Relaxed structures from a DFT study of these cases:
- N in place of one Al atom in the top plane of the Al-terminated NiAl(100) surface
- N in place of one Al atom 2.9 Å below the Al-terminated NiAl(100) surface
- N in place of one Al atom 5.7 Å below the Al-terminated NiAl(100) surface

They can include metastable forms, forms that only their symmetry keeps from distorting, and reference structures, such as a clean host or a free molecule. Many lattices were held, and may come from another functional. Learned potentials proposed many of the starting structures, and made any amorphous part.

A slab (39 Al, 1 N and 32 Ni atoms), relaxed in rev-vdW-DF2 with the first 24 atoms held:
72
Lattice="8.1419 0 0 0 8.1419 0 0 0 25" pbc="T T F"
Al 2.035 0 5.5
Al 6.106 0 5.5
Al 0 2.035 5.5
Al 4.071 2.035 5.5
Al 2.035 4.071 5.5
Al 6.106 4.071 5.5
Al 0 6.106 5.5
Al 4.071 6.106 5.5
Ni 0 0 6.939
Ni 4.071 0 6.939
Ni 2.035 2.035 6.939
Ni 6.106 2.035 6.939
Ni 0 4.071 6.939
Ni 4.071 4.071 6.939
Ni 2.035 6.106 6.939
Ni 6.106 6.106 6.939
Al 2.035 0 8.379
Al 6.106 0 8.379
Al 0 2.035 8.379
Al 4.071 2.035 8.379
Al 2.035 4.071 8.379
Al 6.106 4.071 8.379
Al 0 6.106 8.379
Al 4.071 6.106 8.379
Ni 0 0.001 9.839
Ni 2.028 2.033 9.834
Ni 6.113 2.033 9.834
Ni 0 4.077 9.836
Ni 2.029 6.108 9.838
Ni 6.112 6.108 9.838
Ni 4.071 8.137 9.831
Ni 4.071 4.071 9.851
Al 0 2.034 11.274
Al 4.071 2.031 11.251
Al 2.027 4.07 11.265
Al 6.115 4.071 11.265
Al 0 6.121 11.283
Al 4.071 6.104 11.259
Al 2.02 8.139 11.269
Al 6.122 8.139 11.269
Ni 4.071 8.137 12.638
Ni 2.049 2.027 12.688
Ni 6.092 2.027 12.688
Ni 0 4.092 12.69
Ni 4.071 4.061 12.657
Ni 2.041 6.108 12.701
Ni 6.1 6.108 12.701
Ni 0 0.006 12.769
Al 4.071 1.989 14.143
Al 8.141 2.1 14.133
Al 2.028 4.063 14.129
Al 6.113 4.063 14.129
Al 4.071 6.132 14.146
Al -0.001 6.088 14.222
Al 2.104 8.133 14.16
Al 6.038 8.133 14.16
Ni 0 0.069 15.372
Ni 4.07 4.051 15.498
Ni 2.082 2.031 15.628
Ni 6.058 2.03 15.629
Ni 2.103 6.073 15.601
Ni 6.038 6.072 15.601
Ni 8.141 4.092 15.658
Ni 4.071 8.111 15.934
Al 4.069 2.1 17.019
Al 8.141 2.11 16.995
Al 2.043 4.083 16.98
Al 6.097 4.082 16.98
Al 1.778 8.01 17.015
Al 6.363 8.011 17.014
Al 4.07 5.993 17.051
N 0 0.311 17.537

A slab (39 Al, 1 N and 32 Ni atoms), relaxed in rev-vdW-DF2 with the first 24 atoms held:
72
Lattice="8.1419 0 0 0 8.1419 0 0 0 25" pbc="T T F"
Al 2.035 0 5.5
Al 6.106 0 5.5
Al 0 2.035 5.5
Al 4.071 2.035 5.5
Al 2.035 4.071 5.5
Al 6.106 4.071 5.5
Al 0 6.106 5.5
Al 4.071 6.106 5.5
Ni 0 0 6.939
Ni 4.071 0 6.939
Ni 2.035 2.035 6.939
Ni 6.106 2.035 6.939
Ni 0 4.071 6.939
Ni 4.071 4.071 6.939
Ni 2.035 6.106 6.939
Ni 6.106 6.106 6.939
Al 2.035 0 8.379
Al 6.106 0 8.379
Al 0 2.035 8.379
Al 4.071 2.035 8.379
Al 2.035 4.071 8.379
Al 6.106 4.071 8.379
Al 0 6.106 8.379
Al 4.071 6.106 8.379
Ni 0 0.005 9.831
Ni 4.071 0.004 9.844
Ni 2.039 2.036 9.844
Ni 6.102 2.035 9.844
Ni 0 4.066 9.831
Ni 4.071 4.067 9.844
Ni 2.041 6.107 9.831
Ni 6.101 6.106 9.831
Al 0 6.106 11.225
Al 2.036 0.002 11.263
Al 6.104 0 11.263
Al 0 2.035 11.26
Al 4.071 2.036 11.279
Al 2.037 4.071 11.263
Al 6.106 4.069 11.263
Al 4.071 6.107 11.259
Ni 8.14 0.003 12.677
Ni 2.013 2.037 12.689
Ni 6.128 2.033 12.689
Ni 0.001 4.067 12.678
Ni 4.072 4.093 12.688
Ni 2.039 6.108 12.678
Ni 6.102 6.105 12.676
Ni 4.069 8.12 12.689
Al 8.141 6.106 13.994
Al 4.07 2.035 14.113
Al 2.032 4.081 14.135
Al 6.114 4.072 14.137
Al 2.026 8.141 14.137
Al 6.108 8.13 14.136
Al 0 2.035 14.187
Al 4.07 6.106 14.187
Ni 4.061 0.004 15.573
Ni 2.038 2.05 15.574
Ni 6.102 2.022 15.568
Ni 4.079 4.067 15.573
Ni 0.004 4.15 15.797
Ni 1.955 6.126 15.798
Ni 6.194 6.086 15.806
Ni 8.134 8.055 15.801
N 0.003 6.103 15.883
Al 2.094 0.079 17.046
Al 6.036 0.053 17.041
Al 4.072 2.036 16.952
Al 8.14 2.033 17.014
Al 2.104 4.018 17.041
Al 6.047 3.989 17.047
Al 4.071 6.106 17.014

A slab (39 Al, 1 N and 32 Ni atoms), relaxed in rev-vdW-DF2 with the first 24 atoms held:
72
Lattice="8.1419 0 0 0 8.1419 0 0 0 25" pbc="T T F"
Al 2.035 0 5.5
Al 6.106 0 5.5
Al 0 2.035 5.5
Al 4.071 2.035 5.5
Al 2.035 4.071 5.5
Al 6.106 4.071 5.5
Al 0 6.106 5.5
Al 4.071 6.106 5.5
Ni 0 0 6.939
Ni 4.071 0 6.939
Ni 2.035 2.035 6.939
Ni 6.106 2.035 6.939
Ni 0 4.071 6.939
Ni 4.071 4.071 6.939
Ni 2.035 6.106 6.939
Ni 6.106 6.106 6.939
Al 2.035 0 8.379
Al 6.106 0 8.379
Al 0 2.035 8.379
Al 4.071 2.035 8.379
Al 2.035 4.071 8.379
Al 6.106 4.071 8.379
Al 0 6.106 8.379
Al 4.071 6.106 8.379
Ni 4.071 0 9.849
Ni 2.037 2.026 9.832
Ni 6.105 2.026 9.832
Ni 4.071 4.072 9.831
Ni 2.042 6.117 9.837
Ni 6.1 6.117 9.837
Ni 0 8.138 9.839
Ni 0 4.068 9.861
Al 0.001 2.001 11.285
Al 4.071 2.039 11.254
Al 2.057 4.077 11.253
Al 6.086 4.076 11.253
Al 0 6.124 11.265
Al 4.071 6.105 11.27
Al 2.03 8.14 11.272
Al 6.112 8.14 11.272
Ni 0 4.059 12.513
Ni 2.066 2.035 12.664
Ni 6.077 2.034 12.664
Ni 4.071 4.081 12.69
Ni 2.042 6.116 12.719
Ni 6.1 6.115 12.718
Ni 0 8.122 12.695
Ni 4.071 8.131 12.674
Al 4.072 2.037 14.083
Al 4.071 6.11 14.138
Al 1.994 0.06 14.155
Al 6.147 0.059 14.154
Al 1.962 4.032 14.183
Al 6.181 4.032 14.182
Al 0 6.092 14.183
N 0 3.985 14.471
Al 0.001 2.437 15.639
Ni 4.072 4.074 15.593
Ni 2.109 6.208 15.622
Ni 6.032 6.206 15.621
Ni 4.071 8.12 15.577
Ni 8.141 8.13 15.616
Ni 2.317 1.963 15.698
Ni 5.828 1.961 15.697
Ni 0.001 4.874 16.312
Al 2.059 4.042 16.999
Al 6.085 4.04 16.999
Al 4.071 6.115 17.027
Al 2.09 0.059 17.092
Al 6.052 0.057 17.093
Al 4.072 2.058 17.278
Al 0.001 6.697 17.641

A slab (39 Al, 1 N and 32 Ni atoms), relaxed in rev-vdW-DF2 with the first 24 atoms held:
72
Lattice="8.1419 0 0 0 8.1419 0 0 0 25" pbc="T T F"
Al 2.035 0 5.5
Al 6.106 0 5.5
Al 0 2.035 5.5
Al 4.071 2.035 5.5
Al 2.035 4.071 5.5
Al 6.106 4.071 5.5
Al 0 6.106 5.5
Al 4.071 6.106 5.5
Ni 0 0 6.939
Ni 4.071 0 6.939
Ni 2.035 2.035 6.939
Ni 6.106 2.035 6.939
Ni 0 4.071 6.939
Ni 4.071 4.071 6.939
Ni 2.035 6.106 6.939
Ni 6.106 6.106 6.939
Al 2.035 0 8.379
Al 6.106 0 8.379
Al 0 2.035 8.379
Al 4.071 2.035 8.379
Al 2.035 4.071 8.379
Al 6.106 4.071 8.379
Al 0 6.106 8.379
Al 4.071 6.106 8.379
Ni 4.065 0.005 9.843
Ni 2.04 2.049 9.828
Ni 6.112 2.029 9.832
Ni 0.006 4.065 9.832
Ni 4.083 4.075 9.845
Ni 2.03 6.112 9.843
Ni 6.102 6.094 9.845
Ni 8.128 8.137 9.829
Al 2.016 0.02 11.245
Al 0.002 2.033 11.268
Al 4.087 2.039 11.262
Al 6.136 4.04 11.271
Al 2.042 4.09 11.26
Al 4.06 6.117 11.267
Al 8.138 6.09 11.262
Al 6.087 8.135 11.26
Ni 2.04 2.068 12.642
Ni 8.11 8.137 12.642
Ni 4.023 0.03 12.695
Ni 6.147 1.996 12.737
Ni 0.039 4.03 12.737
Ni 4.111 4.07 12.654
Ni 6.107 6.066 12.654
Ni 2.006 6.154 12.694
Al 1.988 0.047 14.115
Al 2.097 4.119 14.119
Al 4.089 6.088 14.121
Al 8.116 6.113 14.148
Al 6.059 8.079 14.118
Al 4.064 2.061 14.15
Al 6.14 4.037 14.159
Al 8.127 2.051 14.306
N 1.02 1.017 15.499
Ni 5.981 1.907 15.612
Ni 0.128 4.198 15.614
Ni 2.092 6.152 15.565
Ni 4.027 8.084 15.565
Ni 4.148 4.111 15.68
Ni 6.067 6.029 15.679
Ni 2.26 2.423 15.823
Ni 7.757 7.917 15.818
Al 1.92 0.117 16.905
Al 6.273 3.903 16.913
Al 4.056 6.122 17.062
Al 4.125 2.024 17.155
Al 2.086 4.283 17.182
Al 0.01 6.055 17.156
Al 5.898 8.091 17.18

A slab (39 Al, 1 N and 32 Ni atoms), relaxed in rev-vdW-DF2 with the first 24 atoms held:
72
Lattice="8.1419 0 0 0 8.1419 0 0 0 25" pbc="T T F"
Al 2.035 0 5.5
Al 6.106 0 5.5
Al 0 2.035 5.5
Al 4.071 2.035 5.5
Al 2.035 4.071 5.5
Al 6.106 4.071 5.5
Al 0 6.106 5.5
Al 4.071 6.106 5.5
Ni 0 0 6.939
Ni 4.071 0 6.939
Ni 2.035 2.035 6.939
Ni 6.106 2.035 6.939
Ni 0 4.071 6.939
Ni 4.071 4.071 6.939
Ni 2.035 6.106 6.939
Ni 6.106 6.106 6.939
Al 2.035 0 8.379
Al 6.106 0 8.379
Al 0 2.035 8.379
Al 4.071 2.035 8.379
Al 2.035 4.071 8.379
Al 6.106 4.071 8.379
Al 0 6.106 8.379
Al 4.071 6.106 8.379
Ni 8.079 0.015 9.833
Ni 6.126 2.062 9.795
Ni 0.017 4.101 9.822
Ni 2.004 6.089 9.822
Ni 6.091 6.169 9.833
Ni 4.044 8.122 9.795
Ni 2.11 2.018 9.863
Ni 4.088 3.996 9.863
Al 0.043 2.032 11.196
Al 6.122 4.142 11.213
Al 4.073 6.064 11.196
Al 1.963 8.125 11.213
Al 4.199 1.906 11.334
Al 2.055 4.051 11.258
Al 8.065 6.182 11.273
Ni 0.005 0.052 12.704
Ni 2.019 2.037 12.688
Ni 6.407 2.313 12.664
Ni 0.041 4.128 12.671
Ni 4.069 4.087 12.688
Ni 1.977 6.065 12.671
Ni 6.053 6.102 12.704
Ni 3.791 7.841 12.663
N 4.985 1.119 12.923
Al 6.064 0.043 14.025
Al 0.056 2.11 14.202
Al 4.036 2.07 14.235
Al 2.048 4.058 14.167
Al 6.149 4.163 14.188
Al 3.994 6.052 14.202
Al 8.106 6.141 14.151
Al 1.943 8.1 14.189
Ni 7.989 0.084 15.554
Ni 2.067 1.954 15.643
Ni 4.152 4.04 15.641
Ni 6.02 6.259 15.553
Ni 0.07 4.137 15.721
Ni 1.966 6.036 15.722
Ni 6.207 2.234 15.784
Ni 3.871 8.044 15.785
Al 6 0.105 16.91
Al 4.102 2.006 16.996
Al 2.093 4.011 17.047
Al 8.045 6.2 17.028
Al 0.065 2.071 17.081
Al 6.149 4.25 17.077
Al 4.032 6.042 17.078
Al 1.855 8.097 17.079

A slab (39 Al, 1 N and 32 Ni atoms), relaxed in rev-vdW-DF2 with the first 24 atoms held:
72
Lattice="8.1419 0 0 0 8.1419 0 0 0 25" pbc="T T F"
Al 2.035 0 5.5
Al 6.106 0 5.5
Al 0 2.035 5.5
Al 4.071 2.035 5.5
Al 2.035 4.071 5.5
Al 6.106 4.071 5.5
Al 0 6.106 5.5
Al 4.071 6.106 5.5
Ni 0 0 6.939
Ni 4.071 0 6.939
Ni 2.035 2.035 6.939
Ni 6.106 2.035 6.939
Ni 0 4.071 6.939
Ni 4.071 4.071 6.939
Ni 2.035 6.106 6.939
Ni 6.106 6.106 6.939
Al 2.035 0 8.379
Al 6.106 0 8.379
Al 0 2.035 8.379
Al 4.071 2.035 8.379
Al 2.035 4.071 8.379
Al 6.106 4.071 8.379
Al 0 6.106 8.379
Al 4.071 6.106 8.379
Ni 6.106 1.993 9.54
Ni 6.106 6.105 9.848
Ni 0.052 8.127 9.826
Ni 4.019 8.126 9.826
Ni 2.035 2.046 9.887
Ni 0.049 4.117 9.88
Ni 4.023 4.117 9.88
Ni 2.036 6.113 9.863
Al 2.035 0.002 11.318
Al 4.181 1.969 11.33
Al 8.032 1.969 11.33
Al 2.036 4.096 11.314
Al 6.107 4.122 11.318
Al 4.108 6.178 11.317
Al 8.105 6.179 11.317
N 6.107 2.198 11.365
Ni 2.035 2.056 12.735
Ni 0.056 4.125 12.764
Ni 4.017 4.123 12.765
Ni 2.036 6.12 12.77
Ni 6.107 6.088 12.772
Ni 0.055 8.129 12.827
Ni 4.016 8.128 12.827
Ni 6.106 1.968 13.186
Al 0.004 6.106 14.249
Al 4.068 6.105 14.249
Al 2.035 0.015 14.25
Al 0.066 2.052 14.284
Al 4.005 2.051 14.284
Al 2.036 4.088 14.25
Al 6.108 4.114 14.267
Al 6.106 8.05 14.26
Ni 6.106 2.015 15.728
Ni 2.035 2.062 15.809
Ni 0.019 4.095 15.77
Ni 4.055 4.092 15.769
Ni 2.036 6.128 15.758
Ni 6.107 6.081 15.789
Ni 0.022 8.129 15.755
Ni 4.047 8.126 15.757
Al 2.035 0.013 17.15
Al 4.087 2.032 17.13
Al 8.126 2.034 17.129
Al 6.108 4.044 17.126
Al 2.037 4.1 17.147
Al 0.002 6.116 17.149
Al 4.07 6.112 17.148
Al 6.106 8.134 17.114
